Relaxed structures: LaPbO2Br

Biaxial strain was applied to LaPbO2Br in the (001) plane. Positive strain is tensile. Indices refer to the conventional cell of the ordered crystal (I4mm). The atoms and the rest of the lattice relaxed, so that the only stress is the imposed one.

LaPbO2Br (I4mm), relaxed in r2SCAN:
{"group": "I4mm", "cell": {"a": 4.102, "c": 13.279}, "sites": [["Br", "2a", 0, 0, 0.3131], ["La", "2a", 0, 0, 0.6774], ["O", "4b", 0, 0.5, 0.0921], ["Pb", "2a", 0, 0, 0.0016]]}

LaPbO2Br (I4mm), relaxed in PBEsol:
{"group": "I4mm", "cell": {"a": 4.074, "c": 12.855}, "sites": [["Br", "2a", 0, 0, 0.3159], ["La", "2a", 0, 0, 0.6789], ["O", "4b", 0, 0.5, 0.0918], ["Pb", "2a", 0, 0, 0.998]]}

LaPbO2Br (I4mm), -1% biaxial strain in the (001) plane, relaxed in r2SCAN:
{"group": "I4mm", "cell": {"a": 4.061, "c": 13.456}, "sites": [["Br", "2a", 0, 0, 0.3122], ["La", "2a", 0, 0, 0.678], ["O", "4b", 0, 0.5, 0.0921], ["Pb", "2a", 0, 0, 0.0018]]}

LaPbO2Br (I4mm), -1% biaxial strain in the (001) plane, relaxed in PBEsol:
{"group": "I4mm", "cell": {"a": 4.034, "c": 13.019}, "sites": [["Br", "2a", 0, 0, 0.3152], ["La", "2a", 0, 0, 0.6796], ["O", "4b", 0, 0.5, 0.0918], ["Pb", "2a", 0, 0, 0.998]]}

LaPbO2Br (I4mm), +1% biaxial strain in the (001) plane, relaxed in r2SCAN:
{"group": "I4mm", "cell": {"a": 4.143, "c": 13.109}, "sites": [["Br", "2a", 0, 0, 0.3141], ["La", "2a", 0, 0, 0.6766], ["O", "4b", 0, 0.5, 0.0921], ["Pb", "2a", 0, 0, 0.0015]]}

LaPbO2Br (I4mm), +1% biaxial strain in the (001) plane, relaxed in PBEsol:
{"group": "I4mm", "cell": {"a": 4.115, "c": 12.702}, "sites": [["Br", "2a", 0, 0, 0.3166], ["La", "2a", 0, 0, 0.678], ["O", "4b", 0, 0.5, 0.0918], ["Pb", "2a", 0, 0, 0.998]]}

LaPbO2Br (I4mm), +2% biaxial strain in the (001) plane, relaxed in r2SCAN:
{"group": "I4mm", "cell": {"a": 4.184, "c": 12.946}, "sites": [["Br", "2a", 0, 0, 0.3151], ["La", "2a", 0, 0, 0.6757], ["O", "4b", 0, 0.5, 0.092], ["Pb", "2a", 0, 0, 0.0015]]}

LaPbO2Br (I4mm), +2% biaxial strain in the (001) plane, relaxed in PBEsol:
{"group": "I4mm", "cell": {"a": 4.156, "c": 12.549}, "sites": [["Br", "2a", 0, 0, 0.3175], ["La", "2a", 0, 0, 0.6771], ["O", "4b", 0, 0.5, 0.0918], ["Pb", "2a", 0, 0, 0.9981]]}

LaPbO2Br (I4mm), +2% biaxial strain in the (001) plane, other dimensions held, relaxed in r2SCAN:
{"group": "I4mm", "cell": {"a": 4.184, "c": 13.279}, "sites": [["Br", "2a", 0, 0, 0.3117], ["La", "2a", 0, 0, 0.6748], ["O", "4b", 0, 0.5, 0.0927], ["Pb", "2a", 0, 0, 0.0043]]}

LaPbO2Br (I4mm), +2% biaxial strain in the (001) plane, other dimensions held, relaxed in PBEsol:
{"group": "I4mm", "cell": {"a": 4.156, "c": 12.855}, "sites": [["Br", "2a", 0, 0, 0.3146], ["La", "2a", 0, 0, 0.6761], ["O", "4b", 0, 0.5, 0.0924], ["Pb", "2a", 0, 0, 0.0007]]}
